Relaxed crystal structures

Pb2(PO4)I (P21/c), relaxed in r2SCAN:
{"group": "P2_1/c", "cell": {"a": 9.169, "b": 8.77, "c": 8.649, "beta": 111.18}, "sites": [["Pb", "4e", 0.1522, 0.2029, 0.0441], ["Pb", "4e", 0.2695, 0.6752, 0.975], ["P", "4e", 0.0401, 0.5496, 0.2306], ["O", "4e", 0.0825, 0.5969, 0.4144], ["O", "4e", 0.0927, 0.1153, 0.7267], ["O", "4e", 0.1137, 0.6665, 0.1462], ["O", "4e", 0.1402, 0.0618, 0.3594], ["I", "4e", 0.4991, 0.062, 0.7513]]}

Pb2(PO4)Cl (P21/c), relaxed in r2SCAN:
{"group": "P2_1/c", "cell": {"a": 8.641, "b": 8.485, "c": 8.799, "beta": 113.96}, "sites": [["Pb", "4e", 0.1678, 0.2007, 0.0536], ["Pb", "4e", 0.2997, 0.6804, 1.0025], ["P", "4e", 0.0476, 0.5485, 0.2297], ["O", "4e", 0.0818, 0.5978, 0.4103], ["O", "4e", 0.1214, 0.1161, 0.7376], ["O", "4e", 0.124, 0.6754, 0.1539], ["O", "4e", 0.1463, 0.05, 0.3764], ["Cl", "4e", 0.5124, 0.062, 0.7275]]}

KPb2Cl5 (P21/c), relaxed in r2SCAN:
{"group": "P2_1/c", "cell": {"a": 8.863, "b": 7.992, "c": 12.565, "beta": 89.96}, "sites": [["K", "4e", 0.5098, 0.0479, 0.171], ["Pb", "4e", 0.0103, 0.0019, 0.1751], ["Pb", "4e", 0.2554, 0.4329, 0.9942], ["Cl", "4e", 0.9577, 0.1646, 0.4002], ["Cl", "4e", 0.2227, 0.0408, 0.9982], ["Cl", "4e", 0.5408, 0.1764, 0.4167], ["Cl", "4e", 0.2351, 0.3105, 0.22], ["Cl", "4e", 0.7675, 0.3471, 0.1882]]}

KSr3Pb3Cl13 (R3), relaxed in r2SCAN:
{"group": "R3", "cell": {"a": 13.53, "c": 11.529}, "sites": [["K", "3a", 0, 0, 0.9935], ["Sr", "9b", 0.9338, 0.1959, 0.3506], ["Pb", "9b", 0.0632, 0.8288, 0.6621], ["Cl", "3a", 0, 0, 0.7296], ["Cl", "9b", 0.9539, 0.1834, 0.0983], ["Cl", "9b", 0.0443, 0.8566, 0.4111], ["Cl", "9b", 0.036, 0.7877, 0.914], ["Cl", "9b", 0.9446, 0.1963, 0.6108]]}

Pb3P4O13 (P1), relaxed in r2SCAN:
{"group": "P1", "cell": {"a": 5.545, "b": 7.363, "c": 7.849, "alpha": 85.77, "beta": 76.13, "gamma": 64.02}, "sites": [["Pb", "1a", 0.01, 0, 0], ["Pb", "1a", 0.2806, 0.4299, 0.2348], ["Pb", "1a", 0.8187, 0.5669, 0.7808], ["P", "1a", 0.8369, 0.2219, 0.4618], ["P", "1a", 0.2496, 0.7939, 0.5346], ["P", "1a", 0.5083, 0.1989, 0.805], ["P", "1a", 0.5747, 0.8112, 0.1918], ["O", "1a", 0.561, 0.2469, 0.5962], ["O", "1a", 0.5329, 0.7535, 0.399], ["O", "1a", 0.461, 0.0378, 0.1876], ["O", "1a", 0.2896, 0.8238, 0.7103], ["O", "1a", 0.9637, 0.3398, 0.5239], ["O", "1a", 0.1679, 0.6282, 0.5164], ["O", "1a", 0.5964, 0.3308, 0.8951], ["O", "1a", 0.7749, 0.2694, 0.284], ["O", "1a", 0.6906, -0.0228, 0.8175], ["O", "1a", 0.4225, 0.7207, 0.1124], ["O", "1a", 0.1994, 0.2648, 0.8605], ["O", "1a", 0.8858, 0.7038, 0.118], ["O", "1a", 1.0317, 0.9867, 0.4601]]}

Pb3Ta4O13 (R3m), relaxed in r2SCAN:
{"group": "R3m", "cell": {"a": 7.485, "c": 18.319}, "sites": [["Ta", "3a", 0, 0, 0], ["Ta", "9b", 0.8329, 0.1671, 0.1652], ["Pb", "9b", 0.1638, 0.8362, 0.3236], ["O", "3a", 0, 0, 0.3513], ["O", "9b", 0.1227, 0.8773, 0.1919], ["O", "9b", 0.8759, 0.1241, 0.0637], ["O", "9b", 0.878, 0.122, 0.8151], ["O", "9b", 0.1275, 0.8725, 0.9412]]}

Pb3Nb4O13 (R3m), relaxed in r2SCAN:
{"group": "R3m", "cell": {"a": 7.486, "c": 18.504}, "sites": [["Nb", "3a", 0, 0, 0], ["Nb", "9b", 0.8341, 0.1659, 0.1671], ["Pb", "9b", 0.1632, 0.8368, 0.3251], ["O", "3a", 0, 0, 0.3539], ["O", "9b", 0.1226, 0.8774, 0.1976], ["O", "9b", 0.8762, 0.1238, 0.0694], ["O", "9b", 0.879, 0.121, 0.8228], ["O", "9b", 0.1282, 0.8718, 0.9478]]}

KBa3Pb3Cl13 (R3), relaxed in r2SCAN:
{"group": "R3", "cell": {"a": 13.746, "c": 12.047}, "sites": [["K", "3a", 0, 0, 0.9809], ["Ba", "9b", 0.9281, 0.1942, 0.351], ["Pb", "9b", 0.0642, 0.8308, 0.6621], ["Cl", "3a", 0, 0, 0.726], ["Cl", "9b", 0.9476, 0.1742, 0.0969], ["Cl", "9b", 0.0494, 0.8527, 0.4236], ["Cl", "9b", 0.0273, 0.7839, 0.9059], ["Cl", "9b", 0.9456, 0.1941, 0.6138]]}

KCa3Pb3Cl13 (R3), relaxed in r2SCAN:
{"group": "R3", "cell": {"a": 13.537, "c": 10.672}, "sites": [["K", "3a", 0, 0, 0.0273], ["Ca", "9b", 0.9373, 0.1942, 0.3495], ["Pb", "9b", 0.0645, 0.833, 0.6621], ["Cl", "3a", 0, 0, 0.743], ["Cl", "9b", 0.9582, 0.1963, 0.0922], ["Cl", "9b", 0.0407, 0.8686, 0.3926], ["Cl", "9b", 0.0427, 0.7863, 0.9287], ["Cl", "9b", 0.9355, 0.1906, 0.6131]]}

NaSr3Pb3Cl13 (R3), relaxed in r2SCAN:
{"group": "R3", "cell": {"a": 13.074, "c": 11.875}, "sites": [["Na", "3a", 0, 0, 0.9902], ["Sr", "9b", 0.9368, 0.2025, 0.3506], ["Pb", "9b", 0.0447, 0.8086, 0.6738], ["Cl", "3a", 0, 0, 0.7436], ["Cl", "9b", 0.9559, 0.1685, 0.1081], ["Cl", "9b", 0.0444, 0.8332, 0.4095], ["Cl", "9b", 0.0379, 0.8045, 0.9144], ["Cl", "9b", 0.962, 0.2027, 0.6021]]}
